Relaxed point defects in BaSr2Sc2CuLiTe2O5 (I-4m2)

Each is one defect in a periodic cell, named by the atoms that it adds and removes. Nearby atoms may have rearranged, and its site needn't be the most stable one. Unless it was free, the lattice is the bulk crystal's, which may come from another functional.

Ba in place of one Li atom (Ba10Cu9Li8O45Sc18Sr18Te18, charge +1), loosely relaxed in r2SCAN:
126
Lattice="12.5737 0 0 0 12.5737 0 6.2868 6.2868 14.1469" pbc="T T T"
O 4.202 0.001 0
Ba 2.105 2.097 0.02
O 0.011 4.139 0.002
O 4.221 4.177 0.009
Ba 2.089 6.286 0.021
O 4.207 8.389 -0.001
Ba 2.098 10.474 0.004
Sc 4.207 4.178 2.001
Sc 8.389 4.156 1.964
Sc 12.596 4.153 1.982
Sc 4.202 8.371 1.99
Sc 8.418 8.365 1.968
Sc 12.597 8.382 1.979
Sc 4.199 12.567 1.995
Sc 8.392 12.58 1.958
Sc 12.59 12.579 1.985
O 8.404 6.238 2.131
O 10.524 8.37 2.065
O 10.491 4.135 2.217
O 2.112 4.166 2.233
O 12.609 6.263 2.211
O 2.117 8.371 2.237
O 6.296 8.365 2.216
O 8.402 10.494 2.168
O 12.601 10.483 2.245
O 2.108 12.571 2.236
O 6.299 12.566 2.244
O 10.486 12.589 2.234
O 4.204 2.083 2.272
O 8.385 2.076 2.318
O 12.597 2.081 2.279
O 6.301 4.165 2.257
O 4.205 6.272 2.266
O 4.204 10.471 2.269
Sr 10.558 6.19 3.63
Sr 6.32 10.47 3.633
Sr 2.105 2.086 3.732
Sr 6.295 2.079 3.73
Sr 10.488 2.075 3.732
Sr 2.092 6.259 3.7
Sr 6.327 6.253 3.66
Sr 2.093 10.478 3.702
Sr 10.529 10.514 3.655
Te 8.708 8.283 4.915
Te 4.183 4.179 5.419
Te 12.586 4.175 5.42
Te 4.091 8.339 5.381
Te 12.598 8.368 5.39
Te 4.176 12.581 5.414
Te 12.581 12.572 5.419
Te 8.387 4.137 5.457
Te 8.35 12.517 5.476
Li 10.455 8.371 6.94
Cu 3.89 10.502 6.894
Li 6.24 4.096 7.033
Cu 12.563 6.281 7.031
Cu 12.546 10.467 7.014
Li 10.533 4.158 7.068
Li 14.662 4.185 7.068
Cu 4.126 6.218 7.079
Li 14.608 8.368 7.099
Ba 6.673 8.55 7.094
Li 10.537 12.601 7.06
Li 14.645 12.605 7.075
Li 6.182 12.676 7.075
Cu 8.362 14.604 7.148
Cu 4.166 14.675 7.09
Cu 12.567 14.661 7.064
Cu 8.362 5.743 7.429
Cu 8.319 11.231 7.651
Te 10.473 6.32 8.69
Te 14.642 6.281 8.707
Te 10.464 10.445 8.695
Te 14.626 10.486 8.7
Te 10.484 14.666 8.72
Te 14.651 14.678 8.713
Te 6.192 6.079 8.846
Te 6.257 14.69 8.761
Te 6.16 10.832 9.034
Sr 12.565 8.384 10.416
Sr 16.738 8.396 10.449
Sr 12.561 12.578 10.415
Sr 12.562 16.775 10.404
Sr 8.393 8.399 10.518
Sr 8.409 12.634 10.523
Sr 16.683 12.656 10.502
Sr 8.397 16.748 10.459
Sr 16.719 16.738 10.462
O 14.658 8.386 11.847
O 8.382 6.293 11.879
O 12.565 6.301 11.859
O 16.754 6.296 11.875
O 6.276 8.389 11.882
O 10.473 8.386 11.908
O 8.391 10.492 11.92
O 12.566 10.472 11.85
O 16.745 10.491 11.91
O 10.494 12.58 11.918
O 14.628 12.576 11.926
O 8.395 14.694 11.9
O 12.562 14.684 11.856
O 16.749 14.691 11.939
O 6.28 16.773 11.93
O 10.486 16.774 11.899
O 14.639 16.778 11.904
O 6.283 12.603 12.018
Sc 14.66 6.299 12.132
Sc 14.654 10.468 12.145
Sc 14.634 14.685 12.149
Sc 6.278 6.284 12.15
Sc 10.481 6.286 12.156
Sc 6.278 10.5 12.156
Sc 10.488 10.486 12.166
Sc 6.293 14.687 12.169
Sc 10.493 14.682 12.16
O 6.293 6.31 14.143
O 14.659 6.342 14.122
Ba 12.563 8.375 14.142
Ba 16.781 8.383 14.14
O 14.642 10.39 14.128
Ba 12.594 12.579 14.141
Ba 16.773 12.586 14.142
O 6.36 14.709 14.145
O 14.619 14.681 14.116
Ba 16.767 16.742 14.142
Ba 12.591 16.759 14.13

Ba in place of one Cu atom (Ba10Cu8Li9O45Sc18Sr18Te18, charge +1), loosely relaxed in r2SCAN:
126
Lattice="12.5737 0 0 0 12.5737 0 6.2868 6.2868 14.1469" pbc="T T T"
O 0.003 0.029 0.005
O 4.201 0.009 0
O 8.375 0.008 -0.001
O 0.002 4.16 0.003
O 4.201 4.181 -0.001
Ba 6.288 6.282 0.003
Ba 10.485 6.289 0.003
Ba 2.093 10.474 0.003
Ba 6.288 10.479 0.005
Sc 4.201 4.193 1.991
Sc 8.377 4.193 1.99
Sc 12.576 4.206 1.996
Sc 4.214 8.382 1.977
Sc 8.363 8.381 1.978
Sc 12.577 8.382 1.974
Sc 4.201 12.569 1.992
Sc 8.378 12.569 1.992
Sc 12.576 12.558 1.998
O 2.105 4.195 2.232
O 6.289 4.189 2.249
O 10.473 4.195 2.233
O 4.215 6.29 2.245
O 8.363 6.289 2.247
O 12.577 6.302 2.193
O 2.11 8.38 2.211
O 10.468 8.383 2.21
O 4.217 10.474 2.246
O 8.364 10.474 2.245
O 12.574 10.463 2.193
O 2.105 12.569 2.234
O 6.289 12.574 2.25
O 10.474 12.565 2.233
O 4.193 2.095 2.262
O 8.384 2.095 2.262
O 12.577 2.096 2.29
O 6.289 8.38 2.255
Sr 2.114 2.095 3.666
Sr 6.287 2.095 3.72
Sr 10.465 2.091 3.662
Sr 2.139 6.337 3.673
Sr 6.288 6.297 3.733
Sr 10.44 6.341 3.673
Sr 2.14 10.424 3.669
Sr 10.436 10.424 3.676
Sr 6.29 10.466 3.732
Te 12.578 4.495 5.227
Te 12.572 12.251 5.217
Te 4.199 4.199 5.407
Te 8.38 4.197 5.402
Te 4.198 8.385 5.435
Te 8.378 8.382 5.439
Te 4.199 12.563 5.407
Te 8.369 12.563 5.403
Te 12.574 8.383 5.458
Cu 4.239 14.667 6.986
Cu 8.336 14.666 6.983
Li 6.289 4.199 7.073
Li 10.332 4.34 7.069
Li 14.82 4.339 7.074
Cu 4.206 6.3 7.074
Cu 8.371 6.298 7.072
Li 6.288 8.383 7.071
Li 10.469 8.381 7.073
Li 14.681 8.381 7.073
Cu 4.206 10.462 7.071
Cu 8.371 10.464 7.072
Li 10.33 12.425 7.073
Li 14.816 12.424 7.07
Li 6.286 12.563 7.074
Ba 12.578 14.679 7.09
Cu 12.576 6.334 7.162
Cu 12.576 10.428 7.164
Te 6.289 6.293 8.705
Te 10.472 6.291 8.742
Te 14.681 6.292 8.741
Te 6.29 10.473 8.705
Te 10.47 10.47 8.742
Te 14.681 10.47 8.74
Te 6.294 14.664 8.689
Te 10.172 14.668 8.919
Te 14.977 14.663 8.925
Sr 8.373 8.379 10.411
Sr 12.575 8.379 10.427
Sr 16.779 8.383 10.412
Sr 8.333 12.536 10.468
Sr 16.816 12.533 10.465
Sr 12.575 12.558 10.48
Sr 8.329 16.804 10.467
Sr 12.574 16.777 10.478
Sr 16.815 16.798 10.47
O 8.381 6.306 11.899
O 12.575 6.284 11.882
O 16.769 6.305 11.895
O 6.288 8.381 11.889
O 10.479 8.381 11.896
O 14.67 8.38 11.895
O 8.381 10.457 11.895
O 12.575 10.477 11.88
O 16.77 10.459 11.9
O 6.286 12.56 11.931
O 10.472 12.565 11.912
O 14.676 12.564 11.913
O 12.575 14.669 11.857
O 6.287 16.776 11.932
O 10.472 16.77 11.914
O 14.673 16.77 11.912
O 8.369 14.67 11.953
O 16.781 14.664 11.955
Sc 10.464 14.667 12.146
Sc 14.685 14.668 12.146
Sc 6.288 6.307 12.168
Sc 10.477 6.293 12.154
Sc 14.674 6.292 12.154
Sc 6.289 10.456 12.166
Sc 10.477 10.47 12.153
Sc 14.673 10.469 12.152
Sc 6.288 14.669 12.169
Ba 8.385 8.382 14.14
Ba 12.576 8.382 14.144
Ba 16.766 8.379 14.141
O 14.662 10.468 14.144
Ba 8.379 12.575 14.145
O 6.289 14.669 14.145
O 10.51 14.667 14.14
O 14.64 14.667 14.14
Ba 16.77 16.761 14.143

Ba in place of one Sc atom (Ba10Cu9Li9O45Sc17Sr18Te18, charge -1), loosely relaxed in r2SCAN:
126
Lattice="12.5737 0 0 0 12.5737 0 6.2868 6.2868 14.1469" pbc="T T T"
Ba 10.457 6.284 0.001
Sc 4.2 4.2 1.965
Sc 8.37 4.201 1.965
Sc 12.572 4.233 1.993
Sc 12.572 8.333 1.995
Sc 4.201 8.37 1.967
Sc 8.37 8.37 1.967
Sc 4.243 12.573 1.981
Sc 8.327 12.573 1.982
Ba 12.57 12.567 2.068
O 4.258 2.132 2.212
O 8.314 2.133 2.211
O 6.285 4.223 2.239
O 10.439 4.25 2.193
O 2.131 4.253 2.191
O 2.131 8.317 2.194
O 6.285 8.347 2.24
O 10.439 8.321 2.194
O 4.258 10.439 2.212
O 8.316 10.439 2.212
O 4.216 6.285 2.26
O 8.352 6.286 2.262
O 12.574 6.283 2.316
O 6.285 12.573 2.307
O 12.571 2.388 2.621
O 12.571 10.177 2.626
O 2.391 12.572 2.572
O 10.176 12.571 2.579
Sr 6.285 2.109 3.734
Sr 2.107 6.284 3.736
Sr 6.284 6.284 3.723
Sr 10.463 6.285 3.73
Sr 6.287 10.465 3.732
Sr 10.414 2.148 3.798
Sr 2.155 2.151 3.794
Sr 2.155 10.423 3.797
Sr 10.414 10.425 3.801
Te 4.2 4.199 5.462
Te 8.37 4.199 5.463
Te 12.573 4.232 5.51
Te 12.571 8.34 5.511
Te 4.201 8.373 5.462
Te 8.371 8.376 5.467
Te 4.229 12.578 5.509
Te 8.342 12.574 5.509
Te 12.572 12.574 5.593
Li 6.285 4.173 7.082
Li 10.474 4.202 7.094
Li 14.668 4.202 7.093
Cu 4.181 6.286 7.089
Cu 8.39 6.286 7.09
Cu 12.571 6.284 7.128
Li 6.284 8.401 7.084
Li 10.476 8.37 7.097
Li 14.669 8.37 7.095
Cu 4.199 10.48 7.095
Cu 8.369 10.481 7.098
Cu 12.572 10.453 7.111
Li 6.283 12.577 7.127
Li 10.444 12.577 7.111
Li 14.699 12.575 7.11
Cu 4.2 14.67 7.1
Cu 8.369 14.67 7.1
Cu 12.571 14.694 7.111
Te 6.287 6.287 8.678
Te 10.467 6.284 8.739
Te 14.675 6.283 8.735
Te 6.283 10.479 8.734
Te 10.463 10.469 8.736
Te 14.682 10.467 8.735
Te 6.284 14.674 8.739
Te 10.462 14.683 8.738
Te 14.682 14.681 8.736
Sr 8.39 8.394 10.352
Sr 12.572 8.381 10.394
Sr 16.753 8.398 10.354
Sr 8.376 12.575 10.409
Sr 12.574 12.575 10.361
Sr 16.766 12.574 10.402
Sr 8.392 16.755 10.354
Sr 12.571 16.765 10.392
Sr 16.753 16.753 10.356
O 8.41 6.288 11.766
O 12.572 6.285 11.849
O 16.732 6.289 11.757
O 6.284 8.416 11.774
O 12.572 10.482 11.832
O 12.572 14.667 11.836
O 6.286 16.739 11.79
Sc 6.284 6.291 11.943
O 10.469 8.39 11.902
O 14.672 8.391 11.904
O 8.389 10.472 11.886
O 16.756 10.477 11.889
O 6.282 12.575 11.889
O 10.48 12.573 11.855
O 14.664 12.574 11.856
O 8.388 14.679 11.887
O 16.756 14.675 11.889
O 10.469 16.756 11.908
O 14.671 16.756 11.906
Sc 10.476 6.288 12.106
Sc 14.668 6.288 12.105
Sc 6.286 10.475 12.115
Sc 10.489 10.49 12.103
Sc 14.655 10.49 12.104
Sc 6.286 14.675 12.118
Sc 10.488 14.656 12.104
Sc 14.655 14.657 12.104
O 6.272 6.319 13.837
Ba 8.409 8.405 14.043
Ba 16.736 8.405 14.038
Ba 8.418 16.734 14.05
Ba 16.73 16.737 14.039
O 10.432 6.286 14.106
O 14.715 6.285 14.106
Ba 12.572 8.404 14.131
O 6.287 10.413 14.114
O 10.502 10.501 14.104
O 14.639 10.504 14.104
Ba 8.4 12.571 14.139
Ba 12.571 12.572 14.145
O 10.499 14.647 14.105
O 14.644 14.645 14.105
O 6.285 14.733 14.117
Ba 12.573 16.742 14.136

Sr in place of one O atom (Ba9Cu9Li9O44Sc18Sr19Te18, charge +2), loosely relaxed in r2SCAN:
126
Lattice="12.5737 0 0 0 12.5737 0 6.2868 6.2868 14.1469" pbc="T T T"
Ba 6.111 2.097 0.009
O 12.562 8.38 0.041
O 0.199 4.34 0.102
O 0.184 12.44 0.104
Sr 12.09 2.111 0.621
O 10.585 3.973 2.028
Sc 8.353 4.224 1.981
Sc 4.22 4.251 2.024
Sc 4.227 8.382 1.996
Sc 8.418 8.381 1.982
Sc 12.587 8.382 2.045
Sc 4.22 12.512 2.023
Sc 8.351 12.535 1.982
O 10.574 12.764 2.051
O 4.218 2.095 2.178
O 8.292 2.094 2.164
Sc 12.693 4.431 2.182
O 6.338 8.379 2.237
Sc 12.689 12.338 2.179
O 6.307 4.223 2.272
O 2.163 4.29 2.341
O 4.25 6.312 2.28
O 8.462 6.269 2.271
O 2.129 8.38 2.26
O 10.488 8.384 2.3
O 4.249 10.451 2.283
O 8.455 10.49 2.272
O 2.161 12.476 2.336
O 6.304 12.54 2.274
O 12.566 6.364 2.462
O 12.57 10.401 2.454
Sr 6.289 2.096 3.735
Sr 10.46 2.091 3.749
Sr 2.184 2.097 3.78
Sr 6.32 6.308 3.759
Sr 2.189 6.355 3.844
Sr 10.457 6.353 3.84
Sr 2.186 10.411 3.84
Sr 10.457 10.422 3.832
Sr 6.319 10.456 3.758
Te 8.392 4.194 5.411
Te 12.584 4.198 5.4
Te 8.387 12.573 5.412
Te 12.586 12.568 5.395
Te 4.234 4.203 5.453
Te 4.25 8.386 5.497
Te 8.372 8.387 5.481
Te 12.595 8.385 5.522
Te 4.231 12.565 5.452
Li 10.489 4.197 7.045
Li 10.491 12.569 7.04
Cu 8.37 14.67 7.038
Cu 12.572 14.67 7.03
Li 6.313 4.209 7.09
Li 14.677 4.199 7.052
Cu 4.211 6.282 7.115
Cu 8.372 6.28 7.093
Cu 12.568 6.265 7.096
Li 6.306 8.384 7.139
Li 10.475 8.384 7.114
Li 14.707 8.384 7.127
Cu 4.209 10.486 7.114
Cu 8.372 10.491 7.095
Cu 12.568 10.505 7.095
Li 6.309 12.56 7.091
Li 14.677 12.565 7.05
Cu 4.213 14.67 7.065
Te 10.45 6.27 8.716
Te 14.681 6.271 8.729
Te 10.45 10.498 8.713
Te 14.681 10.495 8.729
Te 6.3 14.672 8.702
Te 10.452 14.668 8.663
Te 14.677 14.666 8.668
Te 6.288 6.298 8.769
Te 6.285 10.469 8.764
Sr 12.526 8.384 10.34
Sr 12.543 12.633 10.318
Sr 12.542 16.706 10.316
Sr 8.378 8.384 10.423
Sr 8.357 12.59 10.398
Sr 16.791 12.587 10.389
Sr 8.356 16.752 10.4
Sr 16.793 16.754 10.391
Sr 16.765 8.384 10.452
O 12.535 6.22 11.764
O 14.521 8.383 11.797
O 12.535 10.547 11.768
O 14.66 12.604 11.829
O 14.658 16.734 11.825
O 8.389 6.288 11.879
O 8.39 10.479 11.871
O 6.274 12.574 11.927
O 10.453 12.596 11.882
O 8.37 14.671 11.908
O 12.568 14.67 11.868
O 16.768 14.67 11.875
O 10.454 16.743 11.88
O 6.274 16.767 11.935
Sc 14.57 6.17 12.01
O 16.734 6.306 11.964
O 10.497 8.383 11.957
O 16.736 10.463 11.97
Sc 14.571 10.594 12.012
Sc 10.49 6.223 12.086
Sc 10.488 10.542 12.087
Sc 10.476 14.67 12.128
Sc 14.673 14.67 12.115
Sc 6.31 6.26 12.228
O 6.324 8.385 12.196
Sc 6.313 10.512 12.224
Sc 6.28 14.67 12.183
Ba 15.796 8.378 13.889
Ba 8.764 8.376 14.044
O 10.513 10.511 14.132
O 14.49 10.579 14.086
Ba 8.443 12.62 14.128
Ba 12.562 12.616 14.123
Ba 16.753 12.56 14.136
O 10.498 14.671 14.138
O 14.703 14.669 14.127
Ba 8.44 16.722 14.131
Ba 12.562 16.721 14.127
Ba 16.751 16.778 14.132
O 10.515 18.825 14.131
O 14.491 18.753 14.085

Sr in place of one O atom (Ba9Cu9Li9O44Sc18Sr19Te18, charge +4), loosely relaxed in r2SCAN:
126
Lattice="12.5737 0 0 0 12.5737 0 6.2868 6.2868 14.1469" pbc="T T T"
O 12.573 8.383 0.026
O 12.574 4.438 0.125
O 12.571 12.333 0.127
Sr 12.573 2.1 0.902
Sc 4.218 4.197 1.976
Sc 8.356 4.197 1.975
Sc 4.176 8.383 1.972
Sc 8.397 8.382 1.972
Sc 12.573 8.383 2.02
Sc 4.217 12.568 1.975
Sc 8.357 12.567 1.975
O 4.273 2.096 2.209
O 8.302 2.096 2.209
O 1.918 3.867 2.183
O 10.658 3.861 2.181
O 6.287 4.233 2.213
Sc 12.574 4.587 2.171
O 6.286 8.38 2.226
Sc 12.572 12.181 2.172
O 6.286 12.533 2.215
O 1.918 12.898 2.185
O 10.649 12.89 2.186
O 4.116 6.257 2.261
O 8.459 6.257 2.261
O 2.107 8.382 2.283
O 10.466 8.384 2.284
O 4.116 10.509 2.261
O 8.457 10.507 2.26
O 12.573 6.428 2.555
O 12.573 10.339 2.552
Sr 6.287 2.097 3.74
Sr 6.288 6.302 3.725
Sr 6.288 10.463 3.722
Sr 2.297 2.098 3.918
Sr 10.278 2.094 3.917
Sr 2.173 6.386 3.891
Sr 10.399 6.388 3.891
Sr 2.171 10.381 3.887
Sr 10.399 10.383 3.889
Te 4.235 4.225 5.437
Te 8.336 4.223 5.437
Te 12.573 4.161 5.359
Te 4.234 12.541 5.439
Te 8.338 12.541 5.437
Te 12.573 12.607 5.359
Te 4.248 8.387 5.485
Te 8.326 8.384 5.486
Te 12.571 8.384 5.53
Li 10.469 4.185 7.037
Li 14.676 4.186 7.038
Li 10.47 12.58 7.037
Li 14.676 12.579 7.038
Cu 4.214 14.67 7.041
Cu 8.36 14.67 7.042
Li 6.286 4.221 7.116
Cu 4.209 6.297 7.121
Cu 8.361 6.296 7.124
Cu 12.573 6.284 7.091
Li 6.285 8.384 7.139
Li 10.446 8.384 7.119
Li 14.699 8.383 7.117
Cu 4.209 10.47 7.123
Cu 8.361 10.47 7.125
Cu 12.573 10.484 7.091
Li 6.286 12.546 7.116
Cu 12.572 14.671 7.076
Te 10.472 6.259 8.701
Te 14.673 6.26 8.703
Te 10.473 10.509 8.702
Te 14.674 10.504 8.702
Te 6.289 14.671 8.695
Te 10.453 14.669 8.662
Te 14.693 14.668 8.663
Te 6.283 6.317 8.776
Te 6.282 10.45 8.775
Sr 12.572 8.383 10.329
Sr 12.574 12.627 10.311
Sr 12.575 16.712 10.309
Sr 8.435 8.382 10.352
Sr 16.714 8.382 10.355
Sr 8.348 12.577 10.376
Sr 16.8 12.577 10.375
Sr 8.347 16.764 10.375
Sr 16.801 16.762 10.377
O 12.574 6.228 11.78
O 12.574 10.538 11.782
O 12.574 14.67 11.845
O 8.389 6.326 11.893
O 16.758 6.327 11.893
O 10.552 8.382 11.867
O 14.593 8.382 11.865
O 8.389 10.439 11.892
O 16.758 10.44 11.893
O 6.285 12.569 11.92
O 10.46 12.591 11.864
O 14.686 12.591 11.864
O 8.378 14.671 11.896
O 16.768 14.67 11.898
O 10.461 16.748 11.863
O 14.685 16.748 11.864
O 6.286 16.771 11.923
Sc 10.529 6.212 12.043
Sc 14.618 6.212 12.044
Sc 10.529 10.553 12.044
Sc 14.619 10.553 12.045
Sc 10.483 14.669 12.099
Sc 14.664 14.67 12.099
Sc 6.287 14.67 12.16
Sc 6.286 6.268 12.27
Sc 6.287 10.499 12.268
O 6.289 8.384 12.578
Ba 8.954 8.382 13.876
Ba 16.193 8.381 13.875
Ba 12.575 8.382 14.1
O 10.542 10.509 14.101
O 14.606 10.509 14.101
Ba 8.444 12.618 14.061
Ba 12.574 12.602 14.1
Ba 16.704 12.617 14.062
O 10.48 14.669 14.121
O 14.668 14.669 14.121
Ba 8.444 16.721 14.063
Ba 12.575 16.737 14.102
Ba 16.703 16.721 14.061
O 10.543 18.831 14.1
O 14.604 18.83 14.101

Sr in place of one O atom (Ba9Cu9Li9O44Sc18Sr19Te18, charge -2), loosely relaxed in r2SCAN:
126
Lattice="12.5737 0 0 0 12.5737 0 6.2868 6.2868 14.1469" pbc="T T T"
Ba 6.098 2.092 0.025
Ba 10.492 6.199 0.017
Ba 6.313 6.286 0.026
O 8.403 8.383 0.029
Ba 6.314 10.48 0.027
Ba 10.493 10.57 0.018
O 8.245 4.397 0.099
O 8.241 12.374 0.098
Ba 9.518 2.099 0.671
Sc 12.461 3.994 1.832
Sc 12.462 12.772 1.836
Sc 12.54 8.383 1.921
Sc 4.132 4.2 1.987
Sc 4.139 8.383 1.985
Sc 8.378 8.384 2.037
Sc 4.131 12.564 1.989
O 12.52 6.26 2.13
O 12.52 10.509 2.13
O 4.193 2.095 2.241
O 2.051 4.143 2.176
Sc 8.257 4.254 2.207
O 2.046 8.383 2.222
O 10.469 8.383 2.244
Sc 8.257 12.516 2.207
O 2.05 12.624 2.179
O 6.188 4.233 2.341
O 10.417 4.183 2.313
O 4.115 6.294 2.266
O 6.24 8.384 2.253
O 4.114 10.472 2.268
O 6.188 12.531 2.34
O 10.417 12.585 2.315
O 8.346 6.333 2.384
O 8.347 10.434 2.38
O 8.193 2.093 2.741
O 12.552 2.098 2.666
Sr 1.984 6.24 3.636
Sr 1.983 10.526 3.638
Sr 2.08 2.096 3.749
Sr 10.512 6.27 3.708
Sr 10.512 10.498 3.707
Sr 6.211 6.33 3.77
Sr 6.212 10.437 3.771
Sr 6.146 2.097 3.869
Sr 10.454 2.098 3.949
Te 4.132 4.224 5.442
Te 4.139 8.383 5.434
Te 8.404 8.387 5.45
Te 12.574 8.384 5.389
Te 4.136 12.543 5.442
Te 8.371 4.247 5.482
Te 12.578 4.218 5.458
Te 8.37 12.524 5.48
Te 12.58 12.55 5.457
Cu 12.592 6.289 7.044
Li 6.292 8.381 7.04
Li 14.624 8.381 7.046
Cu 12.593 10.478 7.044
Cu 4.19 14.669 7.035
Cu 8.416 14.671 7.036
Cu 12.625 14.669 7.022
Li 6.256 4.216 7.051
Li 10.5 4.23 7.076
Li 14.645 4.195 7.08
Cu 4.198 6.304 7.087
Cu 8.422 6.312 7.103
Li 10.514 8.386 7.06
Cu 4.204 10.464 7.088
Cu 8.427 10.458 7.104
Li 10.501 12.535 7.074
Li 6.257 12.552 7.052
Li 14.647 12.572 7.077
Te 6.307 14.671 8.636
Te 6.313 6.288 8.683
Te 10.558 6.304 8.708
Te 14.666 6.285 8.687
Te 6.322 10.477 8.681
Te 10.561 10.465 8.712
Te 14.67 10.48 8.682
Te 10.556 14.668 8.657
Te 14.692 14.67 8.69
Sr 16.706 8.385 10.108
Sr 8.495 8.383 10.323
Sr 8.51 12.641 10.309
Sr 8.509 16.701 10.308
Sr 12.67 12.575 10.44
Sr 16.779 12.591 10.362
Sr 12.668 16.767 10.44
Sr 16.779 16.751 10.363
Sr 12.669 8.384 10.467
O 8.522 6.215 11.71
O 16.871 10.496 11.747
O 8.524 10.559 11.709
O 6.382 12.656 11.709
O 6.384 16.687 11.71
O 16.871 6.274 11.756
O 8.465 14.671 11.819
O 16.811 14.672 11.832
Sc 6.45 6.126 11.911
O 12.654 6.299 11.875
O 10.553 8.384 11.913
O 12.657 10.471 11.876
Sc 6.452 10.644 11.908
O 10.583 12.594 11.861
O 14.751 12.586 11.89
O 12.644 14.672 11.888
O 10.581 16.749 11.859
O 14.749 16.757 11.891
O 14.78 8.384 11.997
Sc 10.549 6.256 12.106
Sc 10.551 10.512 12.104
Sc 6.327 14.671 12.075
Sc 14.767 6.289 12.243
Sc 14.768 10.48 12.241
Sc 10.535 14.671 12.152
Sc 14.734 14.671 12.179
Sr 17.76 8.388 12.988
O 6.447 6.254 13.933
O 6.451 10.514 13.928
Ba 8.464 8.382 14.068
O 10.502 10.505 14.121
Ba 8.347 12.544 14.129
O 6.314 14.672 14.074
O 10.469 14.672 14.141
Ba 8.346 16.794 14.127
O 10.501 18.835 14.122

Sr in place of one O atom (Ba9Cu9Li9O44Sc18Sr19Te18, charge +3, atomic moments summing to 0.4 μB), loosely relaxed in r2SCAN:
126
Lattice="12.5737 0 0 0 12.5737 0 6.2868 6.2868 14.1469" pbc="T T T"
O 12.559 8.381 0.038
O 0.157 4.371 0.12
O 0.149 12.406 0.123
Sr 12.26 2.106 0.725
Sc 4.213 4.234 2.001
Sc 8.346 4.211 1.975
Sc 4.214 8.382 1.985
Sc 8.412 8.382 1.978
Sc 12.581 8.383 2.036
Sc 4.213 12.53 2.001
Sc 8.346 12.551 1.975
O 10.633 3.916 2.067
O 10.621 12.826 2.081
O 4.221 2.096 2.18
O 8.309 2.095 2.169
O 6.303 4.223 2.246
Sc 12.655 4.501 2.196
O 6.325 8.379 2.228
Sc 12.653 12.268 2.194
O 6.301 12.541 2.249
O 2.109 4.189 2.315
O 4.214 6.297 2.267
O 8.467 6.261 2.259
O 2.121 8.381 2.257
O 10.481 8.384 2.301
O 4.214 10.467 2.269
O 8.461 10.501 2.258
O 2.11 12.575 2.316
O 12.563 6.386 2.489
O 12.566 10.381 2.483
Sr 6.285 2.095 3.723
Sr 6.309 6.305 3.742
Sr 6.309 10.459 3.742
Sr 2.224 2.096 3.832
Sr 10.39 2.092 3.81
Sr 2.197 6.353 3.847
Sr 2.194 10.413 3.844
Sr 10.43 6.369 3.862
Sr 10.43 10.405 3.856
Te 4.234 4.205 5.449
Te 8.376 4.202 5.415
Te 12.578 4.19 5.391
Te 8.369 12.561 5.416
Te 12.577 12.577 5.388
Te 4.249 8.386 5.488
Te 8.357 8.389 5.486
Te 12.595 8.385 5.515
Te 4.233 12.559 5.45
Li 10.478 4.193 7.045
Li 10.478 12.573 7.042
Li 14.679 12.568 7.048
Cu 8.367 14.67 7.038
Cu 12.57 14.669 7.047
Li 6.305 4.212 7.099
Li 14.679 4.197 7.05
Cu 4.208 6.288 7.117
Cu 8.367 6.286 7.105
Cu 12.57 6.28 7.096
Li 6.294 8.383 7.137
Li 10.471 8.384 7.111
Li 14.706 8.384 7.123
Cu 4.207 10.477 7.117
Cu 8.367 10.484 7.108
Cu 12.572 10.49 7.094
Li 6.302 12.556 7.101
Cu 4.212 14.67 7.062
Te 10.454 6.268 8.711
Te 14.677 6.27 8.722
Te 10.457 10.499 8.706
Te 14.68 10.499 8.722
Te 6.298 14.672 8.702
Te 10.453 14.668 8.665
Te 14.677 14.667 8.667
Te 6.283 6.304 8.774
Te 6.281 10.46 8.769
Sr 12.541 8.384 10.333
Sr 12.551 12.628 10.319
Sr 12.551 16.711 10.317
Sr 8.396 8.383 10.394
Sr 16.75 8.384 10.434
Sr 8.351 12.585 10.393
Sr 16.79 12.584 10.388
Sr 8.35 16.756 10.394
Sr 16.79 16.757 10.391
O 12.543 6.227 11.769
O 14.54 8.383 11.828
O 12.543 10.54 11.771
O 14.663 12.601 11.847
O 14.662 16.738 11.846
O 8.383 6.312 11.88
O 16.737 6.302 11.95
O 10.513 8.382 11.935
O 8.384 10.455 11.877
O 6.277 12.573 11.931
O 10.449 12.595 11.875
O 8.37 14.671 11.909
O 12.567 14.67 11.859
O 16.766 14.67 11.886
O 10.449 16.744 11.874
O 6.278 16.769 11.938
Sc 14.581 6.184 12.02
O 16.738 10.468 11.952
Sc 14.582 10.581 12.022
Sc 10.501 6.215 12.065
Sc 10.5 10.55 12.066
Sc 10.477 14.67 12.117
Sc 14.666 14.67 12.11
Sc 6.3 6.258 12.247
Sc 6.302 10.513 12.244
Sc 6.28 14.67 12.178
O 6.27 8.385 12.349
Ba 15.94 8.379 13.869
Ba 8.836 8.379 13.951
Ba 12.463 8.382 14.139
O 10.516 10.508 14.114
O 14.527 10.543 14.088
Ba 8.446 12.625 14.103
Ba 12.564 12.609 14.114
Ba 16.73 12.584 14.107
O 10.499 14.67 14.13
O 14.694 14.669 14.126
Ba 8.445 16.716 14.106
Ba 12.564 16.729 14.116
Ba 16.729 16.753 14.104
O 10.517 18.829 14.114
O 14.526 18.793 14.088
